Relaxed surfaces of STe8 (C2)

Miller indices refer to the conventional cell with roughly a = 7.9 Å, b = 4.7 Å, c = 16.9 Å, beta = 90.6°. A slab's termination, or an adsorbate's site, needn't be the most stable one. Unless it was free, the lattice is the bulk crystal's, which may come from another functional.

A (110) slab (3 S and 24 Te atoms), relaxed in r2SCAN with the first 9 atoms held:
27
Lattice="4.5831 0 0 -0.1333 17.1783 0 0 0 24.3653" pbc="T T F"
Te 2.788 5.622 11.16
Te 2.728 11.529 11.151
S 2.525 17.163 11.435
Te 1.034 3.638 12.176
Te 0.982 9.552 12.157
Te 0.924 15.455 12.191
Te 2.757 1.681 13.214
Te 2.735 7.585 13.187
Te 2.67 13.499 13.191
Te 0.412 5.661 7.19
Te 0.374 11.579 7.175
S 0.309 0.04 7.36
Te 3.265 9.587 8.144
Te 3.228 15.483 8.128
Te 3.306 3.658 8.195
Te 0.47 1.692 9.156
Te 0.452 7.614 9.163
Te 0.376 13.541 9.163
Te 0.479 5.6 15.128
Te 0.419 11.471 15.139
S 0.216 17.116 15.498
Te 3.298 3.643 16.201
Te 3.261 9.511 16.21
Te 3.214 15.382 16.293
Te 0.381 7.523 17.149
Te 0.399 1.663 17.2
Te 0.324 13.391 17.185

A (100) slab (3 S and 24 Te atoms), relaxed in r2SCAN:
27
Lattice="4.6753 0 0 0 17.1788 0 0 0 24.1646" pbc="T T F"
Te 4.22 9.473 7.149
Te 4.151 3.572 7.215
Te 4.186 15.361 7.168
Te 1.203 5.56 8.129
Te 1.236 11.454 8.102
S 0.895 17.102 8.1
Te 4.088 1.612 9.149
Te 4.112 7.527 9.145
Te 4.139 13.41 9.149
Te 1.758 3.557 11.092
Te 1.764 9.471 11.078
Te 1.748 15.369 11.076
Te 3.534 5.536 12.077
Te 3.534 11.429 12.088
S 3.216 17.072 12.082
Te 1.748 1.596 13.089
Te 1.764 7.495 13.087
Te 1.758 13.409 13.072
Te 4.139 3.555 15.015
Te 4.112 9.438 15.019
Te 4.088 15.353 15.015
Te 1.203 11.406 16.036
Te 1.236 5.512 16.062
S 0.895 17.042 16.065
Te 4.151 13.394 16.95
Te 4.186 1.605 16.997
Te 4.22 7.493 17.015

A (310) slab (5 S and 40 Te atoms), relaxed in r2SCAN with the first 18 atoms held:
45
Lattice="8.045 0 0 -0.0759 17.1787 0 0 0 25.196" pbc="T T F"
Te 4.156 3.72 11.176
Te 4.111 9.634 11.182
Te 4.119 15.537 11.193
Te 1.194 1.772 11.735
Te 7.166 5.703 11.722
Te 1.141 7.675 11.712
Te 7.132 11.61 11.736
Te 1.119 13.589 11.732
S 7.471 0.069 11.888
Te 0.187 3.738 13.467
Te 0.142 9.652 13.473
Te 0.15 15.555 13.484
Te 5.269 1.79 14.026
Te 3.197 5.721 14.013
Te 5.216 7.693 14.003
Te 3.163 11.628 14.026
Te 5.194 13.607 14.022
S 3.501 0.087 14.179
Te 0.994 1.747 7.21
Te 7.132 5.657 7.201
Te 0.959 7.651 7.206
Te 7.116 11.565 7.217
S 7.384 0.012 7.318
Te 0.963 13.56 7.255
Te 0.068 3.691 8.978
Te 0.036 9.613 8.992
Te 0.041 15.518 8.969
Te 5.112 1.763 9.425
Te 3.111 5.666 9.42
Te 5.077 7.667 9.411
Te 3.093 11.582 9.434
Te 5.076 13.583 9.458
S 3.398 0.027 9.571
Te 4.246 3.746 15.7
Te 4.202 9.665 15.715
Te 4.197 15.572 15.733
Te 1.254 1.805 16.321
Te 7.263 5.751 16.315
Te 1.236 7.716 16.297
Te 7.191 11.632 16.311
Te 1.179 13.601 16.289
S 7.486 0.125 16.478
Te 0.334 3.807 17.955
Te 0.206 9.682 17.957
Te 0.134 15.559 17.954

A (111) slab (3 S and 24 Te atoms), relaxed in r2SCAN with the first 11 atoms held:
27
Lattice="4.5831 0 0 2.2514 17.6608 0 0 0 25.7607" pbc="T T F"
Te 2.624 17.22 10.808
Te 4.927 9.618 11.042
Te 3.18 7.465 11.57
Te 4.934 5.314 12.126
S 4.724 15.04 12.601
Te 3.123 13.205 12.947
Te 4.868 11.072 13.476
Te 2.601 2.931 13.616
Te 0.848 0.768 14.154
Te 4.822 16.287 14.719
Te 2.542 8.684 14.953
Te 2.856 10.752 7.182
Te 1.226 8.613 7.791
S 2.49 16.062 8.635
Te 2.874 6.653 8.783
Te 5.521 14.23 8.991
Te 2.657 12.141 9.636
Te 4.905 3.82 9.723
Te 3.189 1.652 10.252
Te 0.852 6.486 15.344
Te 2.786 4.194 16.092
S 2.201 14.17 16.429
Te 5.146 12.324 16.73
Te 2.247 10.196 17.256
Te 4.512 2.216 17.657
Te 2.695 0.115 17.857
Te 2.044 15.548 18.416
